Relaxed structures: Pa-3 CuS2(100) on Fm-3m CoO(100)

1 cell of CuS2(100) on 2 of CoO(100), with [001] along [01-1]; the film is strained by +3.5% and +3.4% in the plane and −3.1% along its normal. The learned potential PET-MAD placed the film on the substrate, for up to three pairs of terminations. DFT then relaxed up to 6 Å on each side of the interface, with the rest of the substrate held and the rest of the film rigid, and the same atoms of each slab alone.

The interface (44 Co, 8 Cu, 44 O and 16 S atoms), relaxed in r2SCAN+rVV10:
112
Lattice="0 5.9572 0 -5.9647 0 0 0 0 48" pbc="T T F"
O -4.476 1.463 7.38
O -1.494 1.463 7.38
Co -2.985 2.953 7.398
Co -0.003 2.953 7.398
O -4.476 4.442 7.38
O -1.494 4.442 7.38
Co -2.985 5.931 7.399
Co -0.003 5.931 7.399
Co -4.476 1.463 9.478
Co -1.494 1.463 9.478
O -2.984 2.952 9.496
O -0.002 2.952 9.496
Co -4.476 4.442 9.478
Co -1.494 4.442 9.478
O -2.985 5.931 9.498
O -0.002 5.931 9.498
O -4.475 1.463 11.582
O -1.492 1.463 11.582
Co -2.983 2.952 11.566
Co -0.001 2.952 11.566
O -4.474 4.441 11.582
O -1.492 4.441 11.582
Co -2.983 5.931 11.566
Co -0.001 5.931 11.566
Co -4.474 1.463 13.658
Co -1.491 1.463 13.658
O -2.982 2.952 13.658
O 0 2.952 13.658
Co -4.474 4.441 13.658
Co -1.491 4.441 13.658
O -2.982 5.931 13.658
O 0 5.931 13.658
O -4.474 1.467 15.765
O -1.491 1.467 15.765
Co -2.982 2.956 15.765
Co 0 2.956 15.765
O -4.474 4.445 15.765
O -1.491 4.445 15.765
Co -2.982 5.934 15.765
Co 0 5.934 15.765
Co -4.474 1.47 17.873
Co -1.491 1.47 17.873
O -2.982 2.96 17.873
O 0 2.96 17.873
Co -4.474 4.449 17.873
Co -1.491 4.449 17.873
O -2.982 5.938 17.873
O 0 5.938 17.873
O -4.474 1.474 19.98
O -1.491 1.474 19.98
Co -2.982 2.963 19.98
Co 0 2.963 19.98
O -4.474 4.453 19.98
O -1.491 4.453 19.98
Co -2.982 5.942 19.98
Co 0 5.942 19.98
Co -4.474 1.478 22.088
Co -1.491 1.478 22.088
O -2.982 2.967 22.088
O 0 2.967 22.088
Co -4.474 4.457 22.088
Co -1.491 4.457 22.088
O -2.982 5.946 22.088
O 0 5.946 22.088
O -4.474 1.478 24.197
O -1.49 1.476 24.192
Co -2.976 2.962 24.217
Co -0.003 2.963 24.208
O -4.471 4.457 24.197
O -1.491 4.454 24.192
Co -2.978 5.942 24.208
Co -0.004 5.94 24.217
Co -4.469 1.458 26.321
Co -1.487 1.458 26.347
O -2.96 2.959 26.294
O -0.002 2.953 26.292
Co -4.473 4.437 26.321
Co -1.491 4.437 26.347
O -2.976 5.932 26.291
O -0.017 5.938 26.294
O -4.453 1.509 28.329
O -4.489 4.488 28.329
O -1.479 1.463 28.392
Co -5.963 2.97 28.443
O -1.497 4.442 28.392
Co -2.979 5.948 28.442
Co -2.985 2.95 28.589
Co -5.957 5.929 28.59
S -5.356 0.219 30.866
S -3.584 3.197 30.866
Cu -5.884 2.492 31.574
Cu -3.055 5.471 31.573
S -2.361 1.898 31.927
S -0.613 4.876 31.929
S -5.339 1.827 33.738
S -3.599 4.804 33.737
Cu -2.965 2.424 34.234
Cu -0.008 5.403 34.234
S -2.393 0.024 34.87
S -0.582 3.004 34.87
S -5.365 0.017 36.467
S -3.571 2.999 36.467
Cu -5.933 2.412 37.092
Cu -3.008 5.387 37.093
S -2.366 1.794 37.575
S -0.608 4.769 37.573
S -5.378 1.931 39.435
S -3.563 4.909 39.437
Cu -2.815 2.519 39.694
Cu -0.168 5.495 39.692
S -2.33 0.213 40.474
S -0.644 3.191 40.476

The strained slab of Pa-3 CuS2(100) alone (8 Cu and 16 S atoms), relaxed in r2SCAN+rVV10:
24
Lattice="0 5.9572 0 -5.9647 0 0 0 0 23.04" pbc="T T F"
S -5.295 0.198 6.728
S -3.642 3.177 6.728
Cu -5.817 2.482 7.448
Cu -3.122 5.457 7.447
S -2.391 1.918 7.762
S -0.581 4.896 7.762
S -5.349 1.788 9.601
S -3.585 4.766 9.602
Cu -2.96 2.403 10.095
Cu -0.01 5.381 10.095
S -2.387 0.003 10.724
S -0.583 2.982 10.723
S -3.569 2.98 12.327
S -5.363 5.956 12.327
Cu -5.931 2.393 12.952
Cu -3.006 5.369 12.954
S -2.364 1.776 13.435
S -0.606 4.751 13.434
S -5.376 1.913 15.295
S -3.561 4.891 15.297
Cu -2.813 2.501 15.554
Cu -0.166 5.477 15.552
S -2.328 0.195 16.334
S -0.642 3.173 16.336
